Relaxed surfaces of ZnMoGeO6 (Pbcn)

Miller indices refer to the conventional cell with roughly a = 4.5 Å, b = 17.0 Å, c = 4.8 Å. A slab's termination, or an adsorbate's site, needn't be the most stable one. Unless it was free, the lattice is the bulk crystal's, which may come from another functional.

A (010) slab (4 Ge, 4 Mo, 24 O and 4 Zn atoms), relaxed in r2SCAN:
36
Lattice="4.5401 0 0 0 4.8166 0 0 0 30.0672" pbc="T T F"
O 3.41 2.765 7.285
O 1.13 4.46 7.285
Zn 0 1.204 7.858
Mo 2.27 3.612 8.338
O 3.214 0.31 8.907
O 1.326 2.099 8.907
O 3.364 2.738 10.067
O 1.176 4.487 10.067
Ge 2.27 1.204 10.408
Ge 0 3.612 11.203
O 3.451 0.339 11.534
O 1.089 2.069 11.534
O 3.596 2.743 12.711
O 0.944 4.482 12.711
Mo 0 1.204 13.209
Zn 2.27 3.612 13.952
O 3.36 0.473 14.317
O 1.18 1.935 14.317
O 3.36 2.881 15.75
O 1.18 4.344 15.75
Zn 2.27 1.204 16.115
Mo 0 3.612 16.858
O 3.596 0.335 17.356
O 0.944 2.074 17.356
O 3.451 2.748 18.533
O 1.089 4.477 18.533
Ge 0 1.204 18.864
Ge 2.27 3.612 19.66
O 3.364 0.33 20
O 1.176 2.079 20
O 3.214 2.718 21.16
O 1.326 4.507 21.16
Mo 2.27 1.204 21.73
Zn 0 3.612 22.209
O 3.41 0.357 22.782
O 1.13 2.051 22.782

A (010) slab with OH added as an adsorbate (8 Ge, 1 H, 8 Mo, 49 O and 8 Zn atoms, net moment 1 μB), relaxed in r2SCAN with the first 36 atoms held:
74
Lattice="4.5401 4.8166 0 -4.5401 4.8166 0 0 0 30.0672" pbc="T T F"
O -1.13 2.765 6.035
O -3.41 4.46 6.035
O 1.13 4.46 6.035
O -1.13 7.582 6.035
Zn 0 1.204 6.608
Zn 0 6.021 6.608
Mo -2.27 3.612 7.088
Mo 2.27 3.612 7.088
O 1.326 2.099 7.657
O -1.326 5.126 7.657
O 3.214 5.126 7.657
O 1.326 6.915 7.657
O -1.176 2.738 8.817
O -3.364 4.487 8.817
O 1.176 4.487 8.817
O -1.176 7.555 8.817
Ge -2.27 6.021 9.158
Ge 2.27 6.021 9.158
Ge 0 3.612 9.953
Ge 0 8.429 9.953
O 1.089 2.069 10.284
O -1.089 5.156 10.284
O 3.451 5.156 10.284
O 1.089 6.886 10.284
O -0.944 2.743 11.461
O -3.596 4.482 11.461
O 0.944 4.482 11.461
O -0.944 7.56 11.461
Mo 0 1.204 11.959
Mo 0 6.021 11.959
Zn -2.27 3.612 12.702
Zn 2.27 3.612 12.702
O 1.18 1.935 13.067
O -1.18 5.29 13.067
O 3.36 5.29 13.067
O 1.18 6.752 13.067
O -1.182 2.882 14.502
O -3.362 4.342 14.499
O 1.179 4.344 14.496
O -1.18 7.698 14.504
Zn -2.272 6.021 14.865
Zn 2.269 6.021 14.864
Mo -0.001 3.618 15.607
Mo 0.002 8.428 15.611
O 0.943 2.076 16.102
O -0.943 5.154 16.103
O 3.594 5.152 16.105
O 0.946 6.89 16.111
O -1.087 2.748 17.289
O -3.449 4.475 17.278
O 1.09 4.481 17.278
O -1.086 7.569 17.292
Ge -0.001 1.201 17.601
Ge 0.004 6.024 17.619
Ge -2.261 3.614 18.414
Ge 2.261 3.619 18.415
O 1.172 2.073 18.736
O -1.176 5.149 18.743
O 3.363 5.156 18.749
O 1.189 6.896 18.76
O -3.218 4.479 19.889
O 1.318 4.51 19.904
O -1.349 7.545 19.911
O -1.299 2.725 19.961
Mo -2.306 6.022 20.447
Mo 2.3 6.011 20.471
Zn 0.021 8.379 20.949
Zn 0.039 3.627 21.092
O 1.077 1.961 21.514
O 3.409 5.13 21.522
O -1.183 5.232 21.546
O 1.134 6.824 21.564
H 0.7 5.334 22.837
O 0.398 4.412 22.987

A (010) slab with OH added as an adsorbate (8 Ge, 1 H, 8 Mo, 49 O and 8 Zn atoms, net moment 1 μB), relaxed in r2SCAN with the first 36 atoms held:
74
Lattice="4.5401 4.8166 0 -4.5401 4.8166 0 0 0 30.0672" pbc="T T F"
O -1.13 2.765 6.035
O -3.41 4.46 6.035
O 1.13 4.46 6.035
O -1.13 7.582 6.035
Zn 0 1.204 6.608
Zn 0 6.021 6.608
Mo -2.27 3.612 7.088
Mo 2.27 3.612 7.088
O 1.326 2.099 7.657
O -1.326 5.126 7.657
O 3.214 5.126 7.657
O 1.326 6.915 7.657
O -1.176 2.738 8.817
O -3.364 4.487 8.817
O 1.176 4.487 8.817
O -1.176 7.555 8.817
Ge -2.27 6.021 9.158
Ge 2.27 6.021 9.158
Ge 0 3.612 9.953
Ge 0 8.429 9.953
O 1.089 2.069 10.284
O -1.089 5.156 10.284
O 3.451 5.156 10.284
O 1.089 6.886 10.284
O -0.944 2.743 11.461
O -3.596 4.482 11.461
O 0.944 4.482 11.461
O -0.944 7.56 11.461
Mo 0 1.204 11.959
Mo 0 6.021 11.959
Zn -2.27 3.612 12.702
Zn 2.27 3.612 12.702
O 1.18 1.935 13.067
O -1.18 5.29 13.067
O 3.36 5.29 13.067
O 1.18 6.752 13.067
O -1.181 2.885 14.504
O -3.36 4.346 14.497
O 1.175 4.341 14.502
O -1.18 7.695 14.493
Zn -2.274 6.024 14.872
Zn 2.27 6.018 14.856
Mo -0.005 3.619 15.615
Mo 0.009 8.414 15.603
O 0.936 2.072 16.113
O 3.583 5.143 16.095
O -0.948 5.153 16.117
O 0.944 6.885 16.1
O -1.1 2.755 17.288
O -3.459 4.48 17.276
O 1.088 4.471 17.287
O -1.095 7.556 17.266
Ge -0.038 1.196 17.573
Ge -0.013 6.011 17.641
Ge -2.285 3.617 18.43
Ge 2.307 3.643 18.405
O 1.133 2.078 18.747
O 3.361 5.168 18.742
O 1.174 6.888 18.745
O -1.179 5.144 18.786
O -1.344 2.711 19.94
O -3.22 4.456 19.896
O 1.298 4.523 19.89
O -1.353 7.58 19.868
Mo -2.5 6.139 20.381
Mo 2.257 6.008 20.488
Zn -0.07 3.718 20.942
Zn -0.002 8.385 20.949
O 3.399 5.154 21.534
O 1.055 6.775 21.531
O 1.094 2.205 21.58
O -1.284 5.14 21.708
O -2.198 4.376 22.601
H -2.355 5.053 23.276

A (010) slab (8 Ge, 8 Mo, 48 O and 8 Zn atoms), relaxed in HSE06+D4 with the first 36 atoms held:
72
Lattice="4.5401 4.8166 0 -4.5401 4.8166 0 0 0 30.0672" pbc="T T F"
O -1.13 2.765 6.035
O -3.41 4.46 6.035
O 1.13 4.46 6.035
O -1.13 7.582 6.035
Zn 0 1.204 6.608
Zn 0 6.021 6.608
Mo -2.27 3.612 7.088
Mo 2.27 3.612 7.088
O 1.326 2.099 7.657
O -1.326 5.126 7.657
O 3.214 5.126 7.657
O 1.326 6.915 7.657
O -1.176 2.738 8.817
O -3.364 4.487 8.817
O 1.176 4.487 8.817
O -1.176 7.555 8.817
Ge -2.27 6.021 9.158
Ge 2.27 6.021 9.158
Ge 0 3.612 9.953
Ge 0 8.429 9.953
O 1.089 2.069 10.284
O -1.089 5.156 10.284
O 3.451 5.156 10.284
O 1.089 6.886 10.284
O -0.944 2.743 11.461
O -3.596 4.482 11.461
O 0.944 4.482 11.461
O -0.944 7.56 11.461
Mo 0 1.204 11.959
Mo 0 6.021 11.959
Zn -2.27 3.612 12.702
Zn 2.27 3.612 12.702
O 1.18 1.935 13.067
O -1.18 5.29 13.067
O 3.36 5.29 13.067
O 1.18 6.752 13.067
O -1.172 2.891 14.487
O -3.369 4.334 14.487
O 1.172 4.334 14.487
O -1.172 7.708 14.487
Zn -2.27 6.021 14.857
Zn 2.27 6.021 14.857
Mo 0 3.612 15.577
Mo 0 8.429 15.577
O 0.933 2.083 16.07
O -0.933 5.142 16.07
O 3.607 5.142 16.07
O 0.933 6.899 16.07
O -1.084 2.75 17.233
O -3.456 4.475 17.233
O 1.084 4.475 17.233
O -1.084 7.567 17.233
Ge 0 1.204 17.56
Ge 0 6.021 17.56
Ge -2.27 3.612 18.342
Ge 2.27 3.612 18.342
O 1.182 2.074 18.68
O -1.182 5.151 18.68
O 3.358 5.151 18.68
O 1.182 6.891 18.68
O -1.335 2.713 19.828
O -3.206 4.512 19.828
O 1.335 4.512 19.828
O -1.335 7.53 19.828
Mo -2.27 6.021 20.387
Mo 2.27 6.021 20.387
Zn 0 3.612 20.852
Zn 0 8.429 20.852
O 1.143 2.037 21.43
O -1.143 5.188 21.43
O 3.398 5.188 21.43
O 1.143 6.853 21.43

A (010) slab with OH added as an adsorbate (8 Ge, 1 H, 8 Mo, 49 O and 8 Zn atoms, net moment 1 μB), relaxed in HSE06+D4 with the first 36 atoms held:
74
Lattice="4.5401 4.8166 0 -4.5401 4.8166 0 0 0 30.0672" pbc="T T F"
O -1.13 2.765 6.035
O -3.41 4.46 6.035
O 1.13 4.46 6.035
O -1.13 7.582 6.035
Zn 0 1.204 6.608
Zn 0 6.021 6.608
Mo -2.27 3.612 7.088
Mo 2.27 3.612 7.088
O 1.326 2.099 7.657
O -1.326 5.126 7.657
O 3.214 5.126 7.657
O 1.326 6.915 7.657
O -1.176 2.738 8.817
O -3.364 4.487 8.817
O 1.176 4.487 8.817
O -1.176 7.555 8.817
Ge -2.27 6.021 9.158
Ge 2.27 6.021 9.158
Ge 0 3.612 9.953
Ge 0 8.429 9.953
O 1.089 2.069 10.284
O -1.089 5.156 10.284
O 3.451 5.156 10.284
O 1.089 6.886 10.284
O -0.944 2.743 11.461
O -3.596 4.482 11.461
O 0.944 4.482 11.461
O -0.944 7.56 11.461
Mo 0 1.204 11.959
Mo 0 6.021 11.959
Zn -2.27 3.612 12.702
Zn 2.27 3.612 12.702
O 1.18 1.935 13.067
O -1.18 5.29 13.067
O 3.36 5.29 13.067
O 1.18 6.752 13.067
O -1.172 2.892 14.499
O -3.371 4.333 14.497
O 1.17 4.336 14.494
O -1.17 7.707 14.502
Zn -2.27 6.021 14.87
Zn 2.272 6.021 14.87
Mo 0 3.617 15.586
Mo 0.003 8.427 15.591
O 0.933 2.085 16.075
O -0.932 5.144 16.08
O 3.606 5.142 16.081
O 0.936 6.898 16.086
O -1.082 2.75 17.25
O -3.452 4.473 17.239
O 1.088 4.478 17.239
O -1.08 7.57 17.252
Ge 0.002 1.201 17.561
Ge 0.005 6.022 17.579
Ge -2.26 3.614 18.359
Ge 2.262 3.615 18.359
O 1.179 2.069 18.679
O -1.178 5.149 18.689
O 3.36 5.157 18.691
O 1.193 6.893 18.705
O -3.206 4.483 19.824
O 1.332 4.514 19.834
O -1.354 7.536 19.843
O -1.308 2.715 19.887
Mo -2.301 6.02 20.376
Mo 2.307 6.007 20.392
Zn 0.028 8.37 20.852
Zn 0.041 3.624 20.986
O 1.096 1.957 21.432
O 3.405 5.145 21.435
O -1.189 5.241 21.46
O 1.153 6.8 21.481
H 0.728 5.343 22.758
O 0.42 4.427 22.933
